Relaxed point defects in MgCdSn2As4 (I-4)

Each is one defect in a periodic cell, named by the atoms that it adds and removes. Nearby atoms may have rearranged, and its site needn't be the most stable one. Unless it was free, the lattice is the bulk crystal's, which may come from another functional.

Zn in place of one Sn atom (As64Cd16Mg16Sn31Zn, charge -2), relaxed in r2SCAN+rVV10:
128
Lattice="0 -12.1871 -11.9087 -12.1871 0 -11.9087 12.1871 0 -11.9087" pbc="T T T"
Sn 3.025 -12.168 -32.729
Cd 0 -9.137 -32.694
As 1.546 -10.675 -31.195
Sn 6.083 -12.172 -29.753
Sn -0.064 -12.134 -29.711
Mg -2.994 -9.207 -29.713
Mg 3.002 -9.072 -29.714
Sn 0.069 -6.145 -29.71
As 4.55 -10.646 -28.288
As -1.42 -10.56 -28.205
As 1.424 -7.722 -28.206
Cd -3.007 -12.112 -26.847
Sn -6.067 -9.143 -26.792
Zn 0.006 -9.147 -26.802
Sn 6.07 -9.137 -26.794
Cd 3.005 -6.169 -26.844
Sn -0.002 -3.07 -26.796
Cd 2.966 -12.142 -26.721
Cd -2.954 -6.147 -26.717
As 1.405 -10.548 -25.371
As -1.392 -7.742 -25.371
As -4.579 -10.643 -25.268
As 7.592 -10.649 -25.288
As 4.582 -7.638 -25.268
As 1.508 -4.582 -25.291
Mg 0.064 -12.142 -23.876
Sn 2.997 -9.205 -23.871
Sn -2.989 -9.08 -23.871
Mg -0.058 -6.144 -23.876
Mg -6.083 -12.18 -23.821
Sn -9.136 -9.129 -23.806
Sn 9.14 -9.15 -23.806
Mg -6.076 -6.093 -23.82
Mg 6.088 -6.102 -23.822
Sn -3.045 -3.056 -23.812
Sn 3.033 -3.057 -23.825
Mg -0.001 -0.002 -23.813
As -1.531 -10.69 -22.384
As 4.563 -10.675 -22.353
As -4.556 -7.61 -22.352
As 1.538 -7.597 -22.384
As -1.516 -4.597 -22.351
As -7.628 -10.689 -22.341
As 10.662 -10.683 -22.33
As 7.633 -7.591 -22.34
As 4.558 -4.59 -22.345
As 1.536 -1.502 -22.341
Sn -3.033 -12.167 -20.858
Cd 0.002 -9.141 -20.877
Sn -3.052 -6.095 -20.857
Sn 3.036 -6.116 -20.859
Cd -6.091 -9.136 -20.832
Cd 6.093 -9.145 -20.832
Sn -9.139 -6.082 -20.827
Sn 9.163 -6.108 -20.821
Cd -6.093 -3.046 -20.83
Cd -0.003 -3.045 -20.826
Cd 6.093 -3.047 -20.827
Sn -3.044 -0.008 -20.826
As -4.548 -10.681 -19.329
As 1.545 -10.673 -19.345
As 7.644 -10.667 -19.325
As -7.64 -7.61 -19.326
As -1.541 -7.608 -19.346
As 4.553 -7.6 -19.328
As 10.643 -7.6 -19.287
As -4.542 -4.585 -19.328
As 1.554 -4.59 -19.333
As 7.639 -4.591 -19.328
As -1.533 -1.508 -19.324
As 4.549 -1.501 -19.329
Mg -3.045 -9.138 -17.872
Mg 3.052 -9.145 -17.871
Sn -6.097 -6.092 -17.862
Sn -0.006 -6.092 -17.868
Mg -9.135 -3.057 -17.863
Mg 9.151 -3.058 -17.859
Mg -3.044 -3.037 -17.865
Mg 3.043 -3.039 -17.861
Sn -6.085 0 -17.862
Sn 6.11 -6.109 -17.842
As -1.512 -10.646 -16.394
As 4.588 -10.638 -16.39
As -4.582 -7.643 -16.393
As 1.516 -7.636 -16.395
As 7.643 -7.636 -16.379
As -7.61 -4.56 -16.375
As 10.683 -4.564 -16.402
As -1.511 -4.546 -16.387
As 4.587 -4.545 -16.394
As 7.606 -1.55 -16.396
As -4.573 -1.536 -16.379
As 1.51 -1.531 -16.406
Sn 0.001 -9.139 -14.887
Cd -3.053 -6.093 -14.879
Cd 3.05 -6.084 -14.875
Sn -6.093 -3.045 -14.891
Sn 0.005 -3.021 -14.889
Sn 6.098 -3.049 -14.872
Cd -9.133 0.001 -14.877
Cd 9.139 -0.009 -14.875
As 1.505 -10.646 -13.37
As -1.503 -7.632 -13.37
As 4.598 -7.629 -13.379
As -4.593 -4.553 -13.37
As 7.619 -4.57 -13.393
As 1.5 -4.547 -13.375
As -7.592 -1.539 -13.368
As -1.506 -1.51 -13.385
As 4.579 -1.527 -13.392
As 10.691 -1.543 -13.373
Mg 0.008 -6.091 -11.906
Sn -3.03 -3.036 -11.919
Sn 3.052 -3.038 -11.905
Mg 6.086 -0.004 -11.911
As 1.53 -7.596 -10.42
As -1.532 -4.592 -10.436
As 4.565 -4.595 -10.442
As -4.554 -1.506 -10.435
As 1.523 -1.501 -10.441
As 7.629 -1.501 -10.439
Cd 0.004 -3.048 -8.919
Sn 3.055 0.001 -8.948
As 1.537 -4.582 -7.414
As -1.55 -1.504 -7.423
As 4.546 -1.507 -7.419
Sn 0.011 -0.002 -5.959
As 1.516 -1.548 -4.479

Zn in place of one Sn atom (As64Cd16Mg16Sn31Zn), relaxed in r2SCAN+rVV10:
128
Lattice="0 -12.1871 -11.9087 -12.1871 0 -11.9087 12.1871 0 -11.9087" pbc="T T T"
Cd -0.002 -9.135 -32.737
As 1.538 -10.698 -31.249
Sn -0.09 -12.179 -29.834
Sn 6.04 -12.178 -29.732
As -1.524 -10.645 -28.374
As 1.538 -7.626 -28.38
As 4.514 -10.581 -28.288
Zn 0.022 -9.147 -27.39
Cd -9.121 -12.184 -26.778
Cd -3.017 -12.156 -26.849
Cd 9.122 -12.182 -26.779
Sn 6.049 -9.116 -26.751
Sn -6.052 -9.17 -26.746
As -4.531 -10.676 -25.254
As 7.582 -10.637 -25.28
As 4.527 -7.613 -25.257
As 1.523 -4.578 -25.282
As 0.886 -10.059 -25.199
As -0.886 -8.231 -25.209
Mg -0.048 -12.119 -23.853
Mg 6.076 -12.146 -23.807
Sn -2.887 -9.237 -23.794
Sn -9.142 -9.146 -23.812
Sn 2.884 -9.046 -23.788
Mg 0.045 -6.178 -23.85
Mg -6.08 -6.142 -23.806
Mg 6.073 -6.093 -23.825
Sn -3.032 -3.044 -23.814
As -7.624 -10.7 -22.36
As 10.648 -10.683 -22.351
As 4.465 -10.639 -22.417
As -4.468 -7.647 -22.418
As 7.622 -7.579 -22.355
As -1.522 -4.659 -22.419
As 1.536 -1.517 -22.363
As 4.573 -4.586 -22.322
As -1.534 -10.785 -22.202
As 1.526 -7.508 -22.189
Sn 3.036 -12.173 -20.863
Cd -6.038 -9.157 -20.898
Cd 6.039 -9.128 -20.898
Sn -3.04 -6.114 -20.863
Cd -0.001 -3.102 -20.895
Sn 3.037 -0.007 -20.852
Cd -0.007 -9.152 -20.778
Cd 6.086 -3.055 -20.793
Cd -6.095 -3.048 -20.827
Sn 3.086 -6.036 -20.743
As 7.583 -10.67 -19.403
As -7.58 -7.605 -19.407
As -4.54 -4.599 -19.351
As -1.558 -1.561 -19.411
As -4.583 -10.687 -19.289
As 1.557 -10.692 -19.301
As -1.565 -7.601 -19.302
As 4.579 -7.609 -19.286
As 10.645 -7.578 -19.339
As 7.654 -4.588 -19.307
As 1.525 -4.547 -19.278
As 4.523 -1.512 -19.31
Sn 6.095 -12.183 -17.879
Mg 9.16 -9.203 -17.943
Mg -9.151 -9.078 -17.946
Sn -12.096 -6.099 -17.928
Sn -6.095 -6.098 -17.876
Mg -3.049 -3.049 -17.89
Mg -3.066 -9.146 -17.841
Mg 3.061 -9.15 -17.841
Sn -0.016 -6.09 -17.838
Sn 6.14 -6.112 -17.826
Mg 9.153 -3.078 -17.816
Mg 3.03 -3.027 -17.817
As -1.517 -10.654 -16.387
As 4.614 -10.638 -16.373
As 7.666 -7.709 -16.378
As -4.614 -7.648 -16.375
As 1.508 -7.644 -16.389
As -1.546 -4.555 -16.381
As 4.593 -4.566 -16.382
As 10.774 -4.566 -16.402
As -7.609 -4.549 -16.413
As -4.572 -1.539 -16.417
As 1.409 -1.536 -16.406
As 7.588 -1.543 -16.385
Cd 9.059 -5.947 -15.038
Cd 3.109 -0.148 -15.034
Sn -0.006 -9.147 -14.884
Cd -9.165 -6.117 -14.936
Cd -3.075 -6.104 -14.867
Cd 3.048 -6.11 -14.873
Sn -0.045 -3.057 -14.865
Sn 6.086 -3.05 -14.875
Sn -12.148 -3.04 -14.863
Sn -6.092 -3.042 -14.92
As 1.503 -10.654 -13.377
As -1.507 -7.63 -13.379
As 4.6 -7.643 -13.375
As 1.495 -4.563 -13.387
As -4.615 -4.549 -13.381
As -7.581 -1.547 -13.378
As -1.532 -1.524 -13.375
As 10.684 -1.534 -13.385
As 7.595 -4.567 -13.347
As 4.581 -1.529 -13.348
Sn -3.05 -9.132 -11.903
Mg -0.002 -6.099 -11.914
Sn -9.126 -3.059 -11.906
Sn 3.026 -3.055 -11.907
Sn -3.07 -3.041 -11.907
Mg -6.077 -0.009 -11.913
As -1.541 -4.582 -10.46
As 4.579 -4.583 -10.466
As 7.607 -1.511 -10.464
As 1.52 -1.442 -10.509
As 1.537 -7.594 -10.441
As -4.585 -1.523 -10.41
Sn 3.066 -6.082 -8.96
Cd -0.006 -3 -8.993
Sn 9.118 -0.008 -8.961
Sn -3.042 -6.082 -8.94
Sn -3.093 -0.066 -8.845
As 1.556 -4.529 -7.503
As -1.535 -1.56 -7.379
As 4.538 -1.497 -7.442
Mg 3.053 -3.047 -5.981
Sn 0.004 -0.017 -5.934
As 1.54 -1.546 -4.476
Mg -0.001 0 -0.002

Zn in place of one Sn atom (As64Cd16Mg16Sn31Zn, charge -1, atomic moments summing to 0.6 μB), loosely relaxed in r2SCAN+rVV10:
128
Lattice="0 -12.1871 -11.9087 -12.1871 0 -11.9087 12.1871 0 -11.9087" pbc="T T T"
Sn 3.033 -12.173 -32.735
Cd 0 -9.136 -32.714
As 1.544 -10.673 -31.216
Sn -6.088 -12.182 -29.767
Sn 6.086 -12.175 -29.752
Sn -0.048 -12.133 -29.72
Mg -3.011 -9.184 -29.732
Mg 3.018 -9.092 -29.733
Sn 0.051 -6.141 -29.721
As 4.557 -10.648 -28.288
As -1.413 -10.529 -28.228
As 1.42 -7.744 -28.233
Cd -3.001 -12.11 -26.828
Sn -6.071 -9.138 -26.79
Zn 0.007 -9.133 -26.781
Sn 6.074 -9.137 -26.792
Cd 3.003 -6.165 -26.825
Sn -0.005 -3.065 -26.796
Cd 2.972 -12.14 -26.721
Cd -2.966 -6.141 -26.716
As 1.423 -10.543 -25.374
As -1.417 -7.736 -25.37
As -4.568 -10.636 -25.273
As 7.595 -10.648 -25.289
As 4.57 -7.642 -25.275
As 1.505 -4.577 -25.292
Mg 0.066 -12.138 -23.876
Mg -0.059 -6.141 -23.872
Mg -6.08 -12.178 -23.822
Sn 2.997 -9.201 -23.849
Sn -2.99 -9.08 -23.847
Sn 9.141 -9.146 -23.809
Mg -6.074 -6.091 -23.824
Mg 6.085 -6.101 -23.824
Sn -3.045 -3.055 -23.813
Sn 3.038 -3.056 -23.815
As -1.53 -10.695 -22.377
As 1.537 -7.588 -22.378
As -7.626 -10.687 -22.347
As 4.564 -10.678 -22.347
As 10.66 -10.685 -22.338
As -4.557 -7.603 -22.345
As 7.63 -7.59 -22.346
As -1.518 -4.595 -22.35
As 4.561 -4.592 -22.344
As 1.535 -1.501 -22.345
Cd 0.002 -9.139 -20.873
Sn -3.036 -12.17 -20.846
Cd -6.089 -9.139 -20.833
Cd 6.09 -9.138 -20.834
Sn -3.05 -6.091 -20.848
Sn 3.039 -6.109 -20.847
Sn 9.154 -6.1 -20.827
Cd 0.001 -3.044 -20.826
Cd 6.093 -3.045 -20.824
Sn -3.045 -0.004 -20.829
As -4.55 -10.679 -19.327
As 1.543 -10.672 -19.343
As 7.637 -10.667 -19.331
As -7.633 -7.607 -19.332
As -1.538 -7.605 -19.344
As 4.554 -7.599 -19.327
As 10.643 -7.599 -19.308
As -4.55 -4.578 -19.33
As 1.552 -4.585 -19.331
As 7.638 -4.587 -19.329
As -1.532 -1.504 -19.326
As 4.551 -1.5 -19.33
Mg -3.043 -9.137 -17.872
Mg 3.05 -9.142 -17.871
Sn -6.094 -6.093 -17.859
Sn -0.003 -6.091 -17.866
Mg 9.149 -3.057 -17.858
Mg -3.039 -3.04 -17.868
Mg 3.044 -3.036 -17.86
Sn 6.107 -6.103 -17.842
As -1.513 -10.644 -16.394
As 4.585 -10.636 -16.388
As -4.58 -7.642 -16.392
As 1.517 -7.635 -16.395
As 7.636 -7.63 -16.379
As -7.617 -4.557 -16.381
As 10.679 -4.564 -16.4
As -1.509 -4.544 -16.389
As 4.585 -4.542 -16.395
As -4.565 -1.533 -16.383
As 1.512 -1.527 -16.405
As 7.607 -1.549 -16.396
Cd 3.047 -12.183 -14.879
Sn 0.001 -9.138 -14.888
Cd -3.046 -6.093 -14.881
Cd 3.049 -6.082 -14.877
Sn -6.093 -3.043 -14.874
Sn 0.007 -3.022 -14.889
Sn 6.096 -3.046 -14.873
Cd 9.139 -0.007 -14.876
As 1.505 -10.644 -13.372
As -1.502 -7.63 -13.373
As 4.596 -7.626 -13.379
As -4.587 -4.554 -13.372
As 7.616 -4.564 -13.393
As 1.502 -4.545 -13.377
As -7.6 -1.533 -13.37
As -1.504 -1.511 -13.385
As 4.578 -1.526 -13.394
As 10.688 -1.541 -13.375
Sn 3.051 -9.129 -11.9
Mg 0.007 -6.088 -11.912
Sn -3.035 -3.034 -11.908
Sn 3.051 -3.036 -11.906
Mg 6.083 -0.001 -11.916
As 1.531 -7.59 -10.429
As -1.531 -4.589 -10.439
As 4.565 -4.594 -10.446
As -4.557 -1.501 -10.433
As 1.524 -1.497 -10.442
As 7.628 -1.496 -10.444
Sn 3.047 -6.082 -8.921
Cd 0 -3.045 -8.92
Cd 6.095 -3.044 -8.931
Sn 3.054 0.001 -8.94
As 1.535 -4.582 -7.418
As -1.548 -1.507 -7.42
As 4.554 -1.51 -7.42
Mg 3.046 -3.05 -5.958
Sn 0.009 0 -5.956
As 1.514 -1.547 -4.48
Mg 0 -0.002 -0.001
